Relaxed structures: I4/mmm Th2N2Te(101) on F-43m GaAs(111)B

4 cells of Th2N2Te(101) on 8 of GaAs(111)B, with [010] along [10-1]; the film is strained by +0.9% and −2.5% in the plane and +0.5% along its normal. The learned potential PET-MAD placed the film on the substrate, for up to three pairs of terminations. DFT then relaxed up to 6 Å on each side of the interface, with the rest of the substrate held and the rest of the film rigid, and the same atoms of each slab alone.

The interface (56 As, 56 Ga, 40 N, 20 Te and 40 Th atoms), relaxed in r2SCAN+rVV10:
212
Lattice="7.9899 0 0 0 13.8389 0 0 0 53.76" pbc="T T F"
Ga 3.992 2.481 6.671
Ga 2.153 5.671 6.667
Ga 5.836 5.673 6.672
Ga 7.987 9.4 6.671
Ga 1.841 12.592 6.672
Ga 6.148 12.59 6.667
As 7.987 0.291 6.755
As 1.741 3.31 6.752
As 6.244 3.308 6.754
As 0 6.915 6.815
As 3.992 7.21 6.755
As 2.249 10.227 6.754
As 5.736 10.229 6.752
As 3.995 13.834 6.815
Ga 0.002 0.004 9.237
Ga 1.993 3.455 9.234
Ga 5.999 3.454 9.237
Ga 3.997 6.924 9.237
Ga 2.004 10.374 9.237
Ga 5.988 10.374 9.234
Ga 3.998 -0.001 9.311
Ga 0.003 6.918 9.311
As 1.993 1.155 10.101
As 6.001 1.155 10.102
As 0.002 4.604 10.101
As 3.996 4.611 10.091
As 2.006 8.074 10.102
As 5.988 8.075 10.101
As 0.001 11.53 10.091
As 3.997 11.524 10.101
Ga 1.998 1.153 12.538
Ga 5.992 1.153 12.538
Ga 0 4.613 12.538
Ga 3.995 4.613 12.538
Ga 1.998 8.073 12.538
Ga 5.992 8.073 12.538
Ga 0 11.532 12.538
Ga 3.995 11.532 12.538
As 0 2.307 13.353
As 3.995 2.307 13.353
As 1.998 5.766 13.353
As 5.992 5.766 13.353
As 0 9.226 13.353
As 3.995 9.226 13.353
As 1.998 12.686 13.353
As 5.992 12.686 13.353
Ga 0 2.307 15.8
Ga 3.995 2.307 15.8
Ga 1.998 5.766 15.8
Ga 5.992 5.766 15.8
Ga 0 9.226 15.8
Ga 3.995 9.226 15.8
Ga 1.998 12.686 15.8
Ga 5.992 12.686 15.8
As 0 0 16.615
As 3.995 0 16.615
As 1.998 3.46 16.615
As 5.992 3.46 16.615
As 0 6.919 16.615
As 3.995 6.919 16.615
As 1.998 10.379 16.615
As 5.992 10.379 16.615
Ga 0 0 19.061
Ga 3.995 0 19.061
Ga 1.998 3.46 19.061
Ga 5.992 3.46 19.061
Ga 0 6.919 19.061
Ga 3.995 6.919 19.061
Ga 1.998 10.379 19.061
Ga 5.992 10.379 19.061
As 1.998 1.153 19.877
As 5.992 1.153 19.877
As 0 4.613 19.877
As 3.995 4.613 19.877
As 1.998 8.073 19.877
As 5.992 8.073 19.877
As 0 11.532 19.877
As 3.995 11.532 19.877
Ga 1.998 1.153 22.323
Ga 5.992 1.153 22.323
Ga 0 4.613 22.323
Ga 3.995 4.613 22.323
Ga 1.998 8.073 22.323
Ga 5.992 8.073 22.323
Ga 0 11.532 22.323
Ga 3.995 11.532 22.323
As 7.986 2.306 23.099
As 6.002 5.769 23.093
As 0.004 9.225 23.099
As 1.988 12.688 23.093
As 4.009 2.317 23.199
As 2.005 5.752 23.155
As 3.981 9.236 23.198
As 5.984 12.671 23.156
Ga 7.887 2.331 25.518
Ga 6.092 5.758 25.503
Ga 0.103 9.249 25.518
Ga 1.897 12.676 25.503
Ga 2.054 5.822 25.605
Ga 5.936 12.74 25.605
Ga 4.138 2.316 25.694
Ga 3.85 9.235 25.694
As 1.996 3.378 26.348
As 5.993 10.296 26.347
As 3.872 0.004 26.46
As 7.916 0.067 26.462
As 4.118 6.924 26.461
As 0.074 6.986 26.463
As 6.094 3.549 26.617
As 1.894 10.468 26.617
Ga 1.257 3.004 28.639
Ga 6.726 9.922 28.64
Th 6.797 5.705 28.968
Th 1.183 12.623 28.969
Th 2.871 6.051 29.098
Th 5.11 12.97 29.099
N 0.928 4.715 29.371
N 4.768 4.976 29.446
N 7.053 11.634 29.372
N 3.213 11.896 29.447
Te 7.127 1.677 30.243
Te 0.854 8.597 30.242
Te 2.999 1.634 30.308
Te 4.981 8.554 30.308
N 6.923 5.406 31.3
N 2.863 5.526 31.346
N 1.058 12.325 31.301
N 5.118 12.445 31.348
Th 4.864 4.342 31.621
Th 3.117 11.261 31.622
Th 0.913 4.321 31.73
Th 7.068 11.241 31.731
Th 1.044 0.223 32.913
Th 6.937 7.142 32.913
Th 5.039 0.26 32.968
Th 2.943 7.179 32.968
N 0.947 6.034 33.307
N 4.938 6.038 33.28
N 3.042 12.958 33.28
N 7.033 12.954 33.308
Te 2.992 2.901 34.265
Te 6.987 2.901 34.265
Te 0.995 9.821 34.265
Te 4.99 9.821 34.265
N 2.991 6.689 35.243
N 6.986 6.689 35.243
N 0.994 13.608 35.243
N 4.989 13.608 35.243
Th 0.994 5.563 35.594
Th 4.989 5.563 35.594
Th 2.991 12.483 35.594
Th 6.986 12.483 35.594
Th 0.994 1.475 36.867
Th 4.989 1.475 36.867
Th 2.991 8.394 36.867
Th 6.986 8.394 36.867
N 2.991 0.349 37.219
N 6.986 0.349 37.219
N 0.994 7.269 37.219
N 4.989 7.269 37.219
Te 2.992 4.136 38.196
Te 6.987 4.136 38.196
Te 0.995 11.056 38.196
Te 4.99 11.056 38.196
N 0.994 1.004 39.173
N 4.989 1.004 39.173
N 2.991 7.924 39.173
N 6.986 7.924 39.173
Th 0.994 6.798 39.525
Th 4.989 6.798 39.525
Th 2.991 13.718 39.525
Th 6.986 13.718 39.525
Th 0.994 2.71 40.797
Th 4.989 2.71 40.797
Th 2.991 9.629 40.797
Th 6.986 9.629 40.797
N 2.991 1.584 41.15
N 6.986 1.584 41.15
N 0.994 8.504 41.15
N 4.989 8.504 41.15
Te 2.992 5.371 42.126
Te 6.987 5.371 42.126
Te 0.995 12.291 42.126
Te 4.99 12.291 42.126
N 0.993 2.22 43.097
N 4.988 2.22 43.097
N 2.99 9.139 43.097
N 6.985 9.139 43.097
Th 2.989 1.034 43.365
Th 6.984 1.034 43.365
Th 0.992 7.954 43.365
Th 4.987 7.954 43.365
Th 0.988 3.832 44.844
Th 4.983 3.832 44.844
Th 2.986 10.752 44.844
Th 6.981 10.752 44.844
N 2.989 2.675 45.088
N 6.984 2.675 45.088
N 0.992 9.594 45.088
N 4.987 9.594 45.088
Te 2.993 6.411 46.03
Te 6.988 6.411 46.03
Te 0.996 13.33 46.03
Te 4.99 13.33 46.03
Th 2.989 1.969 47.142
Th 6.984 1.969 47.142
N 0.992 2.957 47.068
N 4.986 2.957 47.068
Th 0.991 8.888 47.142
Th 4.986 8.888 47.142
N 2.989 9.877 47.068
N 6.984 9.877 47.068

The strained slab of I4/mmm Th2N2Te(101) alone (40 N, 20 Te and 40 Th atoms), relaxed in r2SCAN+rVV10:
100
Lattice="7.9899 0 0 0 13.8389 0 0 0 32" pbc="T T F"
Th 2.991 6.221 7.024
Th 6.986 6.221 7.024
Th 0.994 13.14 7.024
Th 4.989 13.14 7.024
N 0.994 5.209 7.125
N 4.989 5.209 7.125
N 2.991 12.128 7.125
N 6.986 12.128 7.125
Te 2.992 1.72 8.194
Te 6.987 1.72 8.194
Te 0.994 8.639 8.194
Te 4.989 8.639 8.194
N 2.992 5.5 9.096
N 6.987 5.5 9.096
N 0.994 12.42 9.096
N 4.989 12.42 9.096
Th 0.994 4.352 9.339
Th 4.989 4.352 9.339
Th 2.991 11.272 9.339
Th 6.986 11.272 9.339
Th 0.994 0.233 10.795
Th 4.989 0.233 10.795
Th 2.991 7.152 10.795
Th 6.986 7.152 10.795
N 0.994 5.97 11.083
N 4.989 5.97 11.083
N 2.991 12.889 11.083
N 6.986 12.889 11.083
Te 2.992 2.835 12.067
Te 6.987 2.835 12.067
Te 0.995 9.754 12.067
Te 4.99 9.754 12.067
N 2.991 6.622 13.045
N 6.986 6.622 13.045
N 0.994 13.541 13.045
N 4.989 13.541 13.045
Th 0.994 5.497 13.397
Th 4.989 5.497 13.397
Th 2.991 12.416 13.397
Th 6.986 12.416 13.397
Th 0.994 1.408 14.669
Th 4.989 1.408 14.669
Th 2.991 8.327 14.669
Th 6.986 8.327 14.669
N 2.991 0.283 15.021
N 6.986 0.283 15.021
N 0.994 7.202 15.021
N 4.989 7.202 15.021
Te 2.992 4.07 15.998
Te 6.987 4.07 15.998
Te 0.995 10.989 15.998
Te 4.99 10.989 15.998
N 0.994 0.937 16.976
N 4.989 0.937 16.976
N 2.991 7.857 16.976
N 6.986 7.857 16.976
Th 0.994 6.731 17.327
Th 4.989 6.731 17.327
Th 2.991 13.651 17.327
Th 6.986 13.651 17.327
Th 0.994 2.643 18.6
Th 4.989 2.643 18.6
Th 2.991 9.562 18.6
Th 6.986 9.562 18.6
N 2.991 1.517 18.952
N 6.986 1.517 18.952
N 0.994 8.437 18.952
N 4.989 8.437 18.952
Te 2.992 5.304 19.929
Te 6.987 5.304 19.929
Te 0.995 12.224 19.929
Te 4.99 12.224 19.929
N 0.992 2.153 20.9
N 4.987 2.153 20.9
N 2.99 9.072 20.9
N 6.985 9.072 20.9
Th 2.989 0.967 21.168
Th 6.984 0.967 21.168
Th 0.992 7.887 21.168
Th 4.987 7.887 21.168
Th 0.988 3.766 22.646
Th 4.983 3.766 22.646
Th 2.986 10.685 22.646
Th 6.981 10.685 22.646
N 2.989 2.608 22.89
N 6.984 2.608 22.89
N 0.992 9.527 22.89
N 4.987 9.527 22.89
Te 2.993 6.344 23.832
Te 6.988 6.344 23.832
Te 0.995 13.263 23.832
Te 4.99 13.263 23.832
Th 2.989 1.902 24.944
Th 6.984 1.902 24.944
N 0.991 2.89 24.871
N 4.986 2.89 24.871
Th 0.991 8.821 24.944
Th 4.986 8.821 24.944
N 2.989 9.81 24.871
N 6.984 9.81 24.871

The interface (56 As, 56 Ga, 40 N, 20 Te and 40 Th atoms), relaxed in r2SCAN+rVV10:
212
Lattice="7.9899 0 0 0 13.8389 0 0 0 56" pbc="T T F"
As 5.987 5.761 6.5
As 1.992 12.681 6.5
Ga 5.987 3.704 8.058
Ga 4.208 6.794 8.067
Ga 7.767 6.79 8.069
Ga 1.992 10.624 8.058
Ga 0.213 13.713 8.067
Ga 3.772 13.71 8.069
As 5.984 1.148 8.587
As 1.989 8.068 8.587
Ga 1.994 3.463 8.942
Ga 5.989 10.382 8.942
As 1.994 1.129 9.207
As 4.017 4.624 9.21
As 7.96 4.619 9.207
As 5.988 8.049 9.207
As 0.022 11.543 9.21
As 3.965 11.538 9.207
Ga 5.992 1.155 11.304
Ga 1.997 8.075 11.304
Ga 1.997 1.166 11.628
Ga 0.011 4.606 11.628
Ga 3.985 4.607 11.631
Ga 5.992 8.085 11.628
Ga 4.006 11.526 11.628
Ga 7.98 11.526 11.631
As 0 2.307 12.362
As 3.995 2.307 12.362
As 1.998 5.766 12.362
As 5.992 5.766 12.362
As 0 9.226 12.362
As 3.995 9.226 12.362
As 1.998 12.686 12.362
As 5.992 12.686 12.362
Ga 0 2.307 14.809
Ga 3.995 2.307 14.809
Ga 1.998 5.766 14.809
Ga 5.992 5.766 14.809
Ga 0 9.226 14.809
Ga 3.995 9.226 14.809
Ga 1.998 12.686 14.809
Ga 5.992 12.686 14.809
As 0 0 15.624
As 3.995 0 15.624
As 1.998 3.46 15.624
As 5.992 3.46 15.624
As 0 6.919 15.624
As 3.995 6.919 15.624
As 1.998 10.379 15.624
As 5.992 10.379 15.624
Ga 0 0 18.071
Ga 3.995 0 18.071
Ga 1.998 3.46 18.071
Ga 5.992 3.46 18.071
Ga 0 6.919 18.071
Ga 3.995 6.919 18.071
Ga 1.998 10.379 18.071
Ga 5.992 10.379 18.071
As 1.998 1.153 18.886
As 5.992 1.153 18.886
As 0 4.613 18.886
As 3.995 4.613 18.886
As 1.998 8.073 18.886
As 5.992 8.073 18.886
As 0 11.532 18.886
As 3.995 11.532 18.886
Ga 1.998 1.153 21.332
Ga 5.992 1.153 21.332
Ga 0 4.613 21.332
Ga 3.995 4.613 21.332
Ga 1.998 8.073 21.332
Ga 5.992 8.073 21.332
Ga 0 11.532 21.332
Ga 3.995 11.532 21.332
As 0 2.307 22.148
As 3.995 2.307 22.148
As 1.998 5.766 22.148
As 5.992 5.766 22.148
As 0 9.226 22.148
As 3.995 9.226 22.148
As 1.998 12.686 22.148
As 5.992 12.686 22.148
Ga 4.034 2.336 24.611
Ga 7.975 2.331 24.605
Ga 1.967 5.799 24.589
Ga 5.979 5.76 24.556
Ga 3.974 9.19 24.599
Ga 7.98 9.217 24.616
Ga 2.02 12.685 24.623
Ga 6.043 12.689 24.591
As 0.034 0.012 25.36
As 1.998 3.496 25.402
As 3.981 6.902 25.377
As 7.94 6.895 25.416
As 5.948 10.38 25.418
As 4.06 13.831 25.429
As 6.018 3.511 25.454
As 2.017 10.367 25.475
Ga 4.28 0.738 27.747
Ga 2.481 3.395 27.784
Ga 7.679 6.473 27.846
Ga 3.901 6.866 27.807
Ga 1.378 9.901 27.813
Ga 6.436 10.037 27.785
Ga 0.083 13.835 27.778
Ga 6.266 3.952 27.917
As 2.086 1.196 28.684
As 6.346 1.499 28.752
As 1.781 7.722 28.784
As 5.889 7.957 28.846
As 4.116 4.692 28.927
As 7.959 11.559 28.909
Th 4.035 6.738 31.453
Th 0.046 6.837 31.501
Th 2.083 13.747 31.581
Th 6.062 13.734 31.553
N 2.015 5.779 31.744
N 6.065 5.784 31.734
N 4.066 12.714 31.729
N 0.078 12.756 31.783
Te 4.066 2.337 32.833
Te 2.066 9.265 32.848
Te 0.067 2.34 32.854
Te 6.049 9.268 32.875
N 4.047 6.135 33.667
N 0.051 6.166 33.69
N 2.076 13.043 33.738
N 6.055 13.05 33.724
Th 2.041 5.002 33.912
Th 6.051 5.003 33.907
Th 0.07 11.915 33.962
Th 4.068 11.907 33.954
Th 4.052 7.77 35.341
Th 2.067 0.871 35.37
Th 6.057 0.871 35.366
Th 0.058 7.784 35.355
N 2.057 6.609 35.69
N 6.049 6.61 35.689
N 0.066 13.537 35.702
N 4.064 13.534 35.705
Te 0.064 3.495 36.661
Te 4.059 3.495 36.661
Te 2.061 10.414 36.661
Te 6.056 10.414 36.661
N 2.06 0.363 37.639
N 6.055 0.363 37.639
N 0.063 7.282 37.639
N 4.058 7.282 37.639
Th 2.06 6.157 37.99
Th 6.055 6.157 37.99
Th 0.063 13.076 37.99
Th 4.058 13.076 37.99
Th 2.06 2.068 39.263
Th 6.055 2.068 39.263
Th 0.063 8.988 39.263
Th 4.058 8.988 39.263
N 0.063 0.943 39.615
N 4.058 0.943 39.615
N 2.06 7.862 39.615
N 6.055 7.862 39.615
Te 0.064 4.73 40.592
Te 4.059 4.73 40.592
Te 2.061 11.649 40.592
Te 6.056 11.649 40.592
N 2.06 1.598 41.569
N 6.055 1.598 41.569
N 0.063 8.517 41.569
N 4.058 8.517 41.569
Th 0.063 0.472 41.921
Th 4.058 0.472 41.921
Th 2.06 7.392 41.921
Th 6.055 7.392 41.921
Th 2.06 3.303 43.194
Th 6.055 3.303 43.194
Th 0.063 10.223 43.194
Th 4.058 10.223 43.194
N 0.063 2.178 43.546
N 4.058 2.178 43.546
N 2.06 9.097 43.546
N 6.055 9.097 43.546
Te 0.064 5.965 44.523
Te 4.059 5.965 44.523
Te 2.061 12.884 44.523
Te 6.056 12.884 44.523
N 2.059 2.813 45.493
N 6.054 2.813 45.493
N 0.061 9.732 45.493
N 4.056 9.732 45.493
Th 0.061 1.628 45.761
Th 4.056 1.628 45.761
Th 2.058 8.547 45.761
Th 6.053 8.547 45.761
Th 2.055 4.426 47.24
Th 6.05 4.426 47.24
Th 0.057 11.345 47.24
Th 4.052 11.345 47.24
N 0.061 3.268 47.484
N 4.056 3.268 47.484
N 2.058 10.188 47.484
N 6.053 10.188 47.484
Te 2.062 0.085 48.426
Te 6.057 0.085 48.426
Te 0.065 7.004 48.426
Te 4.059 7.004 48.426
Th 0.06 2.562 49.538
Th 4.055 2.562 49.538
N 2.058 3.55 49.465
N 6.053 3.55 49.465
Th 2.058 9.482 49.538
Th 6.053 9.482 49.538
N 0.06 10.47 49.465
N 4.055 10.47 49.465
